Relaxed structures: Fd-3m CoCr2O4(111) on P63/mmc MoSe2(0001)

2 cells of CoCr2O4(111) on 6 of MoSe2(0001), with [10-1] along [1-100]; the film is strained by −2.4% and −2.4% in the plane and +1.7% along its normal. The learned potential PET-MAD placed the film on the substrate, for up to three pairs of terminations. DFT then relaxed up to 6 Å on each side of the interface, with the rest of the substrate held and the rest of the film rigid, and the same atoms of each slab alone.

The interface (16 Co, 32 Cr, 24 Mo, 64 O and 48 Se atoms), relaxed in r2SCAN+rVV10:
184
Lattice="0 5.733 0 -9.9299 0 0 0 0 60.48" pbc="T T F"
Se -8.27 0.955 6.888
Se -4.96 0.955 6.888
Se -1.65 0.955 6.888
Se -9.925 3.822 6.888
Se -6.615 3.822 6.888
Se -3.305 3.822 6.888
Mo -9.927 1.91 8.543
Mo -6.617 1.91 8.543
Mo -3.307 1.91 8.543
Mo -8.272 4.777 8.543
Mo -4.962 4.777 8.543
Mo -1.652 4.777 8.543
Se -8.273 0.954 10.192
Se -4.963 0.954 10.192
Se -1.653 0.954 10.192
Se -9.928 3.821 10.192
Se -6.617 3.821 10.192
Se -3.308 3.821 10.192
Se -6.62 1.911 13.476
Se -3.31 1.911 13.476
Se 0 1.911 13.476
Se -8.275 4.777 13.476
Se -4.965 4.777 13.476
Se -1.655 4.777 13.476
Mo -8.275 0.956 15.136
Mo -4.965 0.956 15.136
Mo -1.655 0.956 15.136
Mo -6.62 3.822 15.136
Mo -3.31 3.822 15.136
Mo 0 3.822 15.136
Se -6.62 1.911 16.795
Se -3.31 1.911 16.795
Se 0 1.911 16.795
Se -8.275 4.777 16.795
Se -4.965 4.777 16.795
Se -1.655 4.777 16.795
Se -8.275 0.956 20.039
Se -4.965 0.956 20.039
Se -1.655 0.956 20.039
Se -6.62 3.822 20.039
Se -3.31 3.822 20.039
Se 0 3.822 20.039
Mo -6.62 1.911 21.699
Mo -3.31 1.911 21.699
Mo 0 1.911 21.699
Mo -8.275 4.777 21.699
Mo -4.965 4.777 21.699
Mo -1.655 4.777 21.699
Se -8.275 0.956 23.358
Se -4.965 0.956 23.358
Se -1.655 0.956 23.358
Se -6.62 3.822 23.358
Se -3.31 3.822 23.358
Se 0 3.822 23.358
Se -3.323 0.047 26.741
Se -9.922 0.066 26.746
Se -4.976 2.934 26.744
Se -1.664 2.933 26.731
Se -6.62 0.057 26.766
Se -8.258 2.942 26.764
Mo -6.6 1.965 28.416
Mo -3.326 1.963 28.381
Mo -0.005 1.989 28.387
Mo -4.966 4.832 28.421
Mo -1.657 4.845 28.396
Mo -8.277 4.854 28.427
Se -0.015 0.105 30.043
Se -1.691 2.917 30.022
Se -6.619 0.061 30.094
Se -3.301 0.062 30.066
Se -8.251 2.913 30.056
Se -4.949 2.919 30.073
O -0.11 3.982 31.91
Cr -8.842 3.077 32.855
Co -1.488 4.202 33.081
Co -6.987 0.11 33.628
O -7.958 1.667 34.048
O -7.918 4.251 34.084
O -5.251 0.119 34.198
O -0.27 2.982 34.223
O -2.871 4.524 34.24
O -0.448 0.03 34.323
O -5.35 2.923 34.26
Cr -4.52 4.381 35.194
Cr -9.519 1.508 35.288
Cr -4.624 1.511 35.295
Cr -6.999 2.943 35.26
Cr -9.475 4.387 35.362
Cr -2.043 5.728 35.415
O -3.726 0.105 36.357
O -8.641 2.929 36.358
O -3.836 2.953 36.439
O -6.108 4.258 36.435
O -8.778 0.108 36.483
O -1.137 1.406 36.497
O -6.103 1.655 36.484
O -1.115 4.51 36.557
Co -6.978 0.074 37.182
Co -2.067 2.942 37.184
Cr -5.325 2.991 37.732
Cr -0.352 0.124 37.771
Co -3.679 0.116 38.301
Co -8.633 2.981 38.306
O -1.871 0.142 39.022
O -9.546 1.43 39.018
O -4.559 1.68 39.026
O -6.836 3.008 39.022
O -4.581 4.296 39.018
O -9.524 4.547 39.026
O -6.98 0.137 39.132
O -2.015 3.003 39.132
Cr -8.636 0.127 40.191
Cr -6.154 1.563 40.189
Cr -1.187 1.563 40.19
Cr -3.671 2.993 40.191
Cr -6.152 4.429 40.19
Cr -1.189 4.429 40.189
O -0.361 0.121 41.248
O -5.326 2.987 41.248
O -5.47 0.116 41.358
O -7.748 1.444 41.355
O -2.758 1.694 41.362
O -0.505 2.983 41.358
O -2.783 4.31 41.355
O -7.723 4.561 41.362
Co -3.671 0.137 42.059
Co -8.636 3.004 42.059
Cr -6.98 0.129 42.628
Cr -2.015 2.996 42.628
Co -0.361 0.12 43.196
Co -5.326 2.987 43.196
O -8.491 0.142 43.897
O -6.236 1.43 43.894
O -1.249 1.68 43.901
O -3.526 3.008 43.897
O -1.271 4.296 43.894
O -6.214 4.547 43.901
O -3.67 0.137 44.007
O -8.635 3.003 44.007
Cr -5.326 0.127 45.066
Cr -7.807 1.563 45.065
Cr -2.844 1.563 45.065
Cr -0.361 2.993 45.066
Cr -7.809 4.429 45.065
Cr -2.842 4.429 45.065
O -6.981 0.121 46.124
O -2.016 2.987 46.124
O -2.16 0.116 46.234
O -4.438 1.444 46.23
O -9.378 1.694 46.238
O -7.125 2.983 46.234
O -9.403 4.31 46.23
O -4.413 4.561 46.238
Co -0.367 0.135 46.961
Co -5.324 3.009 46.976
Cr -3.658 0.164 47.544
Cr -8.639 2.998 47.472
Co -2.002 2.944 48.05
Co -6.899 0.051 48.069
O -7.883 1.611 48.629
O -7.812 4.234 48.742
O -2.814 4.545 48.749
O -2.909 1.441 48.821
O -0.21 2.991 48.791
O -5.154 0.088 48.867
O -0.382 0.08 48.926
O -5.312 3.009 48.977
Cr -6.987 2.794 49.83
Cr -9.418 1.529 49.856
Cr -4.304 4.356 49.919
Cr -2.007 0.16 50
Cr -9.35 4.391 49.954
Cr -4.531 1.488 50.23
O -8.618 0.117 50.918
O -8.549 2.929 50.924
O -3.628 0.033 51.012
O -6.174 1.738 51.146
O -3.798 3 51.11
O -1.053 1.434 51.179
O -0.975 4.595 51.322
Co -2.007 3.036 51.492
Cr -0.039 0.201 52.277
Co -7.562 1.339 52.312
O -8.915 0.878 53.524

The strained slab of Fd-3m CoCr2O4(111) alone (16 Co, 32 Cr and 64 O atoms), relaxed in r2SCAN+rVV10:
112
Lattice="0 5.733 0 -9.9299 0 0 0 0 35.84" pbc="T T F"
O -0.132 3.884 7.083
Cr -8.916 3.132 8.166
Co -1.479 4.182 8.315
Co -6.99 0.16 9.15
O -7.984 1.718 9.341
O -7.953 4.291 9.383
O -5.212 0.166 9.477
O -0.311 3.015 9.535
O -2.847 4.562 9.506
O -0.438 0.063 9.614
O -5.342 2.964 9.561
Cr -6.997 2.987 10.55
Cr -4.498 4.418 10.482
Cr -9.526 1.539 10.589
Cr -4.604 1.554 10.598
Cr -2.033 0.023 10.691
Cr -9.487 4.417 10.665
O -3.71 0.141 11.647
O -8.641 2.962 11.655
O -3.83 2.995 11.735
O -6.096 4.295 11.726
O -8.777 0.14 11.776
O -1.14 1.437 11.794
O -6.098 1.692 11.773
O -1.124 4.547 11.856
Co -6.975 0.11 12.472
Co -2.063 2.973 12.481
Cr -5.324 3.027 13.024
Cr -0.354 0.158 13.067
Co -3.675 0.148 13.592
Co -8.63 3.014 13.6
O -1.868 0.174 14.314
O -9.543 1.462 14.31
O -4.556 1.713 14.318
O -6.833 3.041 14.314
O -4.578 4.329 14.31
O -9.521 4.58 14.318
O -6.977 0.169 14.424
O -2.013 3.036 14.424
Cr -8.633 0.159 15.483
Cr -6.151 1.595 15.482
Cr -1.185 1.595 15.482
Cr -3.668 3.026 15.483
Cr -6.149 4.462 15.482
Cr -1.186 4.462 15.482
O -0.358 0.153 16.541
O -5.324 3.02 16.541
O -7.745 1.476 16.647
O -2.78 4.343 16.647
O -5.468 0.149 16.651
O -2.755 1.727 16.654
O -0.503 3.015 16.651
O -7.72 4.593 16.654
Co -3.668 0.17 17.351
Co -8.633 3.036 17.351
Cr -6.978 0.162 17.92
Cr -2.013 3.028 17.92
Co -0.358 0.153 18.488
Co -5.323 3.02 18.488
O -8.488 0.174 19.189
O -6.233 1.462 19.186
O -1.246 1.713 19.194
O -3.523 3.041 19.189
O -1.268 4.329 19.186
O -6.211 4.58 19.194
O -3.667 0.169 19.299
O -8.632 3.036 19.299
Cr -5.323 0.159 20.359
Cr -7.804 1.595 20.357
Cr -2.841 1.595 20.357
Cr -0.358 3.026 20.359
Cr -7.806 4.462 20.357
Cr -2.84 4.462 20.357
O -6.978 0.153 21.416
O -2.014 3.02 21.416
O -2.158 0.149 21.526
O -4.435 1.476 21.522
O -9.375 1.727 21.53
O -7.122 3.015 21.526
O -9.4 4.343 21.522
O -4.41 4.593 21.53
Co -0.364 0.168 22.253
Co -5.321 3.042 22.268
Cr -3.655 0.197 22.836
Cr -8.636 3.031 22.765
Co -1.999 2.977 23.342
Co -6.896 0.083 23.361
O -7.88 1.643 23.921
O -7.809 4.267 24.034
O -2.811 4.578 24.042
O -2.906 1.474 24.113
O -0.207 3.024 24.083
O -5.151 0.121 24.159
O -0.379 0.113 24.218
O -5.309 3.041 24.269
Cr -9.415 1.562 25.149
Cr -6.984 2.827 25.122
Cr -9.347 4.423 25.246
Cr -4.301 4.389 25.212
Cr -2.004 0.192 25.292
Cr -4.529 1.52 25.522
O -8.616 0.15 26.21
O -8.546 2.962 26.216
O -3.625 0.066 26.304
O -6.171 1.77 26.439
O -3.795 3.033 26.402
O -1.05 1.467 26.471
O -0.972 4.628 26.614
Co -2.004 3.068 26.784
Cr -0.036 0.234 27.569
Co -7.559 1.371 27.604
O -8.913 0.91 28.816

The strained slab of Fd-3m CoCr2O4(111) alone (16 Co, 32 Cr and 64 O atoms), relaxed in r2SCAN+rVV10:
112
Lattice="0 5.733 0 -9.9299 0 0 0 0 35.84" pbc="T T F"
O -6.691 0.08 7.084
Cr -5.545 5.063 8.167
Co -8.038 0.378 8.315
Co -3.619 2.091 9.15
O -4.612 3.65 9.342
O -4.582 0.489 9.383
O -9.405 0.76 9.507
O -1.84 2.098 9.478
O -6.869 4.946 9.536
O -6.996 1.995 9.614
O -1.97 4.895 9.562
Cr -1.126 0.616 10.483
Cr -6.154 3.47 10.59
Cr -1.232 3.485 10.599
Cr -3.625 4.918 10.55
Cr -6.115 0.615 10.666
Cr -8.591 1.954 10.692
O -0.338 2.073 11.647
O -2.724 0.494 11.727
O -5.269 4.893 11.655
O -0.458 4.927 11.735
O -5.404 2.071 11.777
O -7.698 3.368 11.795
O -2.726 3.623 11.774
O -7.682 0.745 11.856
Co -3.603 2.041 12.473
Co -8.62 4.905 12.481
Cr -1.952 4.959 13.025
Cr -6.912 2.089 13.067
Co -0.303 2.08 13.593
Co -5.258 4.945 13.601
O -1.206 0.527 14.311
O -6.149 0.778 14.319
O -8.426 2.106 14.315
O -6.171 3.394 14.311
O -1.184 3.644 14.319
O -3.461 4.972 14.315
O -3.605 2.1 14.425
O -8.57 4.967 14.425
Cr -7.744 0.66 15.482
Cr -2.777 0.66 15.483
Cr -5.261 2.09 15.484
Cr -7.742 3.526 15.483
Cr -2.779 3.526 15.482
Cr -0.296 4.957 15.484
O -6.916 2.085 16.541
O -1.951 4.951 16.541
O -9.338 0.541 16.647
O -4.373 3.407 16.647
O -4.348 0.791 16.655
O -2.095 2.08 16.651
O -9.313 3.658 16.655
O -7.06 4.946 16.651
Co -0.296 2.101 17.352
Co -5.261 4.968 17.352
Cr -3.605 2.093 17.921
Cr -8.57 4.96 17.921
Co -6.915 2.084 18.489
Co -1.951 4.951 18.489
O -7.826 0.527 19.186
O -2.839 0.778 19.194
O -5.116 2.106 19.19
O -2.861 3.394 19.186
O -7.804 3.644 19.194
O -0.151 4.972 19.19
O -0.295 2.1 19.3
O -5.26 4.967 19.3
Cr -9.397 0.66 20.358
Cr -4.434 0.66 20.357
Cr -1.951 2.09 20.359
Cr -9.399 3.526 20.357
Cr -4.432 3.526 20.358
Cr -6.916 4.957 20.359
O -3.606 2.085 21.416
O -8.571 4.951 21.416
O -6.028 0.541 21.523
O -1.038 0.791 21.53
O -8.715 2.08 21.526
O -1.063 3.407 21.523
O -6.003 3.658 21.53
O -3.75 4.946 21.526
Co -6.922 2.099 22.254
Co -1.949 4.973 22.268
Cr -0.283 2.128 22.836
Cr -5.263 4.962 22.765
Co -8.557 4.908 23.342
Co -3.524 2.014 23.36
O -4.508 3.575 23.921
O -4.437 0.464 24.034
O -9.368 0.777 24.042
O -9.464 3.404 24.114
O -6.765 4.955 24.083
O -6.936 2.044 24.218
O -1.779 2.052 24.16
O -1.937 4.973 24.27
Cr -6.042 3.493 25.149
Cr -3.612 4.757 25.123
Cr -5.974 0.621 25.247
Cr -0.929 0.588 25.212
Cr -8.561 2.124 25.293
Cr -1.154 3.453 25.522
O -5.242 2.08 26.209
O -5.175 4.893 26.216
O -0.252 1.998 26.303
O -2.796 3.703 26.439
O -0.421 4.966 26.402
O -7.606 3.398 26.472
O -7.529 0.825 26.615
Co -8.56 4.999 26.784
Cr -6.592 2.165 27.569
Co -4.184 3.3 27.603
O -5.537 2.84 28.816
